Relaxed structures from a DFT study of the step Si-H* + HfCl4 → Si-HfCl3* + HCl on Si(111), with one H on each top Si atom

They can include metastable forms, forms that only their symmetry keeps from distorting, and reference structures, such as a clean host or a free molecule. Many lattices were held, and may come from another functional. Learned potentials proposed many of the starting structures, and made any amorphous part.

A slab (18 H and 54 Si atoms), relaxed in rev-vdW-DF2 with the first 27 atoms held:
72
Lattice="11.531 0 0 -5.7655 9.9861 0 0 0 20" pbc="T T F"
H 1.922 1.11 4.75
H 5.765 1.11 4.75
H 9.609 1.11 4.75
H 0 4.438 4.75
H 3.844 4.438 4.75
H 7.687 4.438 4.75
H -1.922 7.767 4.75
H 1.922 7.767 4.75
H 5.766 7.767 4.75
Si 1.922 1.11 6.246
Si 5.765 1.11 6.246
Si 9.609 1.11 6.246
Si 0 4.438 6.246
Si 3.844 4.438 6.246
Si 7.687 4.438 6.246
Si -1.922 7.767 6.246
Si 1.922 7.767 6.246
Si 5.766 7.767 6.246
Si 0 0 7.03
Si 3.844 0 7.03
Si 7.687 0 7.03
Si -1.922 3.329 7.03
Si 1.922 3.329 7.03
Si 5.766 3.329 7.03
Si -3.844 6.657 7.03
Si 0 6.657 7.03
Si 3.844 6.657 7.03
Si 0.001 -0.001 9.388
Si 3.845 0 9.387
Si 7.688 0 9.387
Si -1.921 3.329 9.387
Si 1.923 3.329 9.387
Si 5.766 3.329 9.388
Si -3.843 6.657 9.387
Si 0.001 6.657 9.387
Si 3.844 6.657 9.387
Si 0.001 2.219 10.182
Si 3.845 2.218 10.183
Si 7.689 2.219 10.183
Si -1.921 5.547 10.182
Si 1.923 5.547 10.182
Si 5.767 5.548 10.183
Si -3.842 8.876 10.182
Si 0.002 8.876 10.182
Si 3.845 8.876 10.182
Si 0.002 2.218 12.54
Si 3.846 2.218 12.541
Si 7.69 2.218 12.541
Si -1.92 5.547 12.541
Si 1.924 5.547 12.54
Si 5.768 5.548 12.541
Si -3.842 8.876 12.54
Si 0.002 8.876 12.54
Si 3.845 8.876 12.541
Si 1.924 1.108 13.312
Si 5.768 1.108 13.311
Si 9.612 1.108 13.312
Si 0.002 4.436 13.311
Si 3.846 4.438 13.312
Si 7.69 4.438 13.311
Si -1.919 7.766 13.311
Si 1.924 7.765 13.311
Si 5.768 7.767 13.312
H 1.923 1.108 14.82
H 5.769 1.107 14.819
H 9.612 1.108 14.82
H 0.003 4.436 14.819
H 3.846 4.438 14.82
H 7.69 4.437 14.82
H -1.919 7.766 14.819
H 1.923 7.765 14.819
H 5.768 7.766 14.82

A slab (18 H and 54 Si atoms), relaxed in PBEsol with the first 27 atoms held:
72
Lattice="11.531 0 0 -5.7655 9.9861 0 0 0 20" pbc="T T F"
H 1.922 1.11 4.75
H 5.765 1.11 4.75
H 9.609 1.11 4.75
H 0 4.438 4.75
H 3.844 4.438 4.75
H 7.687 4.438 4.75
H -1.922 7.767 4.75
H 1.922 7.767 4.75
H 5.766 7.767 4.75
Si 1.922 1.11 6.246
Si 5.765 1.11 6.246
Si 9.609 1.11 6.246
Si 0 4.438 6.246
Si 3.844 4.438 6.246
Si 7.687 4.438 6.246
Si -1.922 7.767 6.246
Si 1.922 7.767 6.246
Si 5.766 7.767 6.246
Si 0 0 7.03
Si 3.844 0 7.03
Si 7.687 0 7.03
Si -1.922 3.329 7.03
Si 1.922 3.329 7.03
Si 5.766 3.329 7.03
Si -3.844 6.657 7.03
Si 0 6.657 7.03
Si 3.844 6.657 7.03
Si 0.001 0 9.378
Si 3.845 0 9.378
Si 7.688 0 9.378
Si -1.922 3.329 9.378
Si 1.923 3.329 9.378
Si 5.766 3.328 9.378
Si -3.843 6.657 9.378
Si 0 6.657 9.378
Si 3.844 6.657 9.378
Si 0.001 2.219 10.163
Si 3.845 2.219 10.164
Si 7.689 2.218 10.164
Si -1.921 5.547 10.164
Si 1.923 5.547 10.163
Si 5.766 5.547 10.163
Si -3.842 8.876 10.163
Si 0.001 8.876 10.163
Si 3.845 8.876 10.164
Si 0.002 2.218 12.513
Si 3.845 2.219 12.514
Si 7.69 2.218 12.514
Si -1.92 5.547 12.514
Si 1.923 5.547 12.513
Si 5.767 5.548 12.513
Si -3.842 8.876 12.513
Si 0.002 8.876 12.513
Si 3.845 8.876 12.514
Si 1.924 1.108 13.275
Si 5.768 1.109 13.274
Si 9.612 1.108 13.275
Si 0.002 4.437 13.275
Si 3.846 4.438 13.274
Si 7.689 4.437 13.274
Si -1.92 7.767 13.274
Si 1.924 7.766 13.275
Si 5.768 7.767 13.275
H 1.923 1.108 14.783
H 5.769 1.108 14.783
H 9.613 1.108 14.783
H 0.003 4.437 14.783
H 3.846 4.438 14.783
H 7.689 4.437 14.783
H -1.919 7.767 14.783
H 1.924 7.766 14.783
H 5.769 7.766 14.783

A slab (3 Cl, 17 H, 1 Hf and 54 Si atoms), relaxed in r2SCAN+rVV10 with the first 27 atoms held:
75
Lattice="11.531 0 0 -5.7655 9.9861 0 0 0 22" pbc="T T F"
H 1.922 1.11 4.75
H 5.766 1.11 4.75
H 9.609 1.11 4.75
H 0 4.438 4.75
H 3.844 4.438 4.75
H 7.687 4.438 4.75
H -1.922 7.767 4.75
H 1.922 7.767 4.75
H 5.766 7.767 4.75
Si 1.922 1.11 6.246
Si 5.766 1.11 6.246
Si 9.609 1.11 6.246
Si 0 4.438 6.246
Si 3.844 4.438 6.246
Si 7.687 4.438 6.246
Si -1.922 7.767 6.246
Si 1.922 7.767 6.246
Si 5.766 7.767 6.246
Si 0 0 7.03
Si 3.844 0 7.03
Si 7.687 0 7.03
Si -1.922 3.329 7.03
Si 1.922 3.329 7.03
Si 5.766 3.329 7.03
Si -3.844 6.658 7.03
Si 0 6.658 7.03
Si 3.844 6.658 7.03
Si 0.003 0.002 9.378
Si 3.841 0.002 9.378
Si 7.688 0.006 9.374
Si -1.922 3.329 9.382
Si 1.922 3.326 9.378
Si 5.767 3.329 9.382
Si -3.843 6.657 9.382
Si -0.004 6.655 9.374
Si 3.849 6.655 9.375
Si 1.923 5.549 10.144
Si 0.002 8.875 10.144
Si 3.843 8.876 10.144
Si 0 2.219 10.171
Si 3.845 2.219 10.171
Si 7.688 2.223 10.176
Si -1.924 5.546 10.175
Si 5.77 5.546 10.175
Si -3.843 8.876 10.171
Si 0.001 2.219 12.524
Si 3.845 2.219 12.524
Si 7.688 2.227 12.534
Si -1.927 5.544 12.533
Si 5.774 5.544 12.534
Si 1.924 5.552 12.484
Si -3.843 8.876 12.524
Si 0.005 8.873 12.483
Si 3.84 8.874 12.484
Si 1.923 1.109 13.285
Si 5.768 1.095 13.267
Si 9.61 1.095 13.268
Si 0.014 4.445 13.267
Si 3.834 4.445 13.268
Si -1.908 7.773 13.267
Si 1.923 7.766 13.253
Si 5.754 7.774 13.267
Si 7.689 4.438 13.362
H 1.923 7.767 14.748
H 5.765 1.041 14.759
H 9.612 1.044 14.761
H 1.924 1.109 14.781
H 0.06 4.47 14.76
H 3.79 4.469 14.76
H -1.864 7.799 14.76
H 5.709 7.802 14.759
Hf 7.691 4.438 16.051
Cl 5.796 3.329 16.729
Cl -1.932 3.354 16.734
Cl 7.677 6.636 16.721

A slab (3 Cl, 17 H, 1 Hf and 54 Si atoms), relaxed in rev-vdW-DF2 with the first 27 atoms held:
75
Lattice="11.531 0 0 -5.7655 9.9861 0 0 0 22" pbc="T T F"
H 1.922 1.11 4.75
H 5.766 1.11 4.75
H 9.609 1.11 4.75
H 0 4.438 4.75
H 3.844 4.438 4.75
H 7.687 4.438 4.75
H -1.922 7.767 4.75
H 1.922 7.767 4.75
H 5.766 7.767 4.75
Si 1.922 1.11 6.246
Si 5.766 1.11 6.246
Si 9.609 1.11 6.246
Si 0 4.438 6.246
Si 3.844 4.438 6.246
Si 7.687 4.438 6.246
Si -1.922 7.767 6.246
Si 1.922 7.767 6.246
Si 5.766 7.767 6.246
Si 0 0 7.03
Si 3.844 0 7.03
Si 7.687 0 7.03
Si -1.922 3.329 7.03
Si 1.922 3.329 7.03
Si 5.766 3.329 7.03
Si -3.844 6.658 7.03
Si 0 6.658 7.03
Si 3.844 6.658 7.03
Si 0.003 0.002 9.387
Si 3.841 0.002 9.387
Si 7.688 0.006 9.383
Si -1.922 3.329 9.391
Si 1.922 3.325 9.387
Si 5.767 3.329 9.391
Si -3.843 6.657 9.391
Si -0.004 6.654 9.383
Si 3.85 6.655 9.383
Si 0.001 2.219 10.189
Si 3.845 2.219 10.189
Si 7.689 2.223 10.195
Si -1.924 5.545 10.194
Si 1.924 5.55 10.161
Si 5.77 5.546 10.195
Si -3.843 8.876 10.19
Si 0.003 8.875 10.161
Si 3.843 8.876 10.162
Si 1.924 5.553 12.508
Si 0.006 8.873 12.508
Si 3.84 8.874 12.509
Si 0.001 2.219 12.551
Si 3.845 2.219 12.551
Si 7.689 2.228 12.562
Si -1.929 5.542 12.561
Si 5.775 5.543 12.562
Si -3.843 8.876 12.551
Si 1.924 1.109 13.322
Si 5.768 1.093 13.303
Si 9.61 1.094 13.305
Si 0.015 4.446 13.303
Si 3.833 4.445 13.304
Si -1.907 7.773 13.303
Si 1.924 7.766 13.29
Si 5.753 7.774 13.304
Si 7.689 4.437 13.409
H 5.765 1.037 14.808
H 9.614 1.039 14.81
H 1.924 1.109 14.831
H 0.065 4.471 14.808
H 3.784 4.47 14.809
H -1.86 7.802 14.808
H 1.924 7.766 14.798
H 5.706 7.805 14.809
Hf 7.692 4.436 16.105
Cl -1.92 3.336 16.759
Cl 5.78 3.324 16.76
Cl 7.685 6.649 16.755

A slab (3 Cl, 17 H, 1 Hf and 54 Si atoms), relaxed in PBEsol with the first 27 atoms held:
75
Lattice="11.531 0 0 -5.7655 9.9861 0 0 0 22" pbc="T T F"
H 1.922 1.11 4.75
H 5.766 1.11 4.75
H 9.609 1.11 4.75
H 0 4.438 4.75
H 3.844 4.438 4.75
H 7.687 4.438 4.75
H -1.922 7.767 4.75
H 1.922 7.767 4.75
H 5.766 7.767 4.75
Si 1.922 1.11 6.246
Si 5.766 1.11 6.246
Si 9.609 1.11 6.246
Si 0 4.438 6.246
Si 3.844 4.438 6.246
Si 7.687 4.438 6.246
Si -1.922 7.767 6.246
Si 1.922 7.767 6.246
Si 5.766 7.767 6.246
Si 0 0 7.03
Si 3.844 0 7.03
Si 7.687 0 7.03
Si -1.922 3.329 7.03
Si 1.922 3.329 7.03
Si 5.766 3.329 7.03
Si -3.844 6.658 7.03
Si 0 6.658 7.03
Si 3.844 6.658 7.03
Si 0.003 0.002 9.377
Si 3.842 0.001 9.377
Si 7.688 0.006 9.376
Si -1.922 3.329 9.381
Si 1.923 3.326 9.377
Si 5.767 3.329 9.381
Si -3.843 6.657 9.381
Si -0.004 6.655 9.375
Si 3.85 6.655 9.376
Si 1.924 5.549 10.147
Si 0.002 8.875 10.146
Si 3.844 8.876 10.146
Si 0 2.219 10.168
Si 3.846 2.219 10.167
Si 7.688 2.223 10.176
Si -1.924 5.545 10.174
Si 5.771 5.546 10.175
Si -3.842 8.876 10.168
Si 0.001 2.219 12.519
Si 3.845 2.218 12.518
Si 7.689 2.229 12.533
Si -1.929 5.542 12.532
Si 5.776 5.543 12.533
Si 1.924 5.551 12.489
Si -3.843 8.875 12.519
Si 0.005 8.874 12.488
Si 3.841 8.875 12.488
Si 1.924 1.108 13.279
Si 5.768 1.098 13.267
Si 9.611 1.098 13.268
Si 0.011 4.443 13.267
Si 3.837 4.442 13.267
Si -1.911 7.771 13.267
Si 1.924 7.766 13.256
Si 5.757 7.772 13.267
Si 7.689 4.438 13.37
H 1.924 1.108 14.787
H 5.762 1.06 14.774
H 9.615 1.062 14.775
H 0.046 4.458 14.774
H 3.803 4.456 14.775
H -1.88 7.793 14.774
H 1.924 7.767 14.764
H 5.727 7.795 14.774
Hf 7.692 4.436 16.054
Cl 5.799 3.333 16.726
Cl 9.595 3.347 16.725
Cl 7.685 6.627 16.725
